Relaxed surfaces of CsCoSiO4 (Pna21)

Miller indices refer to the conventional cell with roughly a = 9.1 Å, b = 9.5 Å, c = 5.5 Å. A slab's termination, or an adsorbate's site, needn't be the most stable one. Unless it was free, the lattice is the bulk crystal's, which may come from another functional.

A (100) slab (8 Co, 8 Cs, 32 O and 8 Si atoms), relaxed in r2SCAN+U with the first 16 atoms held:
56
Lattice="9.3458 0 0 0 10.9261 0 0 0 25.8149" pbc="T T F"
Si 3.904 1.328 9.866
Si 3.904 6.791 9.866
Co 5.514 4.029 10.007
Co 5.514 9.492 10.007
O 3.702 1.414 11.47
O 3.702 6.877 11.47
Cs 1.894 4.107 11.6
Cs 1.894 9.57 11.6
Cs 7.452 1.375 11.699
Cs 7.452 6.838 11.699
O 5.644 4.146 11.829
O 5.644 9.609 11.829
Co 3.831 1.298 13.292
Co 3.831 6.761 13.292
Si 5.442 4.059 13.433
Si 5.442 9.522 13.433
Cs 2.688 3.974 7.25
Cs 2.687 9.437 7.25
O 9.272 5.147 7.749
O 9.273 10.61 7.748
Co 0.648 1.031 8.97
O 0.195 2.783 8.971
Si 8.677 4.197 8.96
Co 0.648 6.494 8.97
O 0.195 8.246 8.972
Si 8.677 9.66 8.96
O 2.473 0.9 9.135
O 7.132 3.782 9.122
O 2.473 6.363 9.135
O 7.131 9.245 9.122
O 4.287 2.814 9.33
O 4.288 8.277 9.33
O 5.012 0.248 9.451
O 5.012 5.711 9.451
O 9.159 5.222 10.166
O 9.158 10.686 10.166
O 0.191 2.492 13.135
O 0.19 7.955 13.134
O 4.33 2.983 13.847
O 4.33 8.446 13.847
O 5.061 0.085 13.964
O 5.061 5.548 13.964
O 2.217 1.059 14.191
O 6.87 3.625 14.166
O 2.217 6.522 14.19
O 6.87 9.088 14.166
O 9.153 0.047 14.313
Si 0.669 1.464 14.339
Co 8.695 3.76 14.329
O 9.153 5.51 14.315
Si 0.669 6.927 14.339
Co 8.695 9.224 14.328
O 0.063 2.408 15.551
O 0.063 7.871 15.55
Cs 6.651 1.239 16.048
Cs 6.652 6.702 16.048
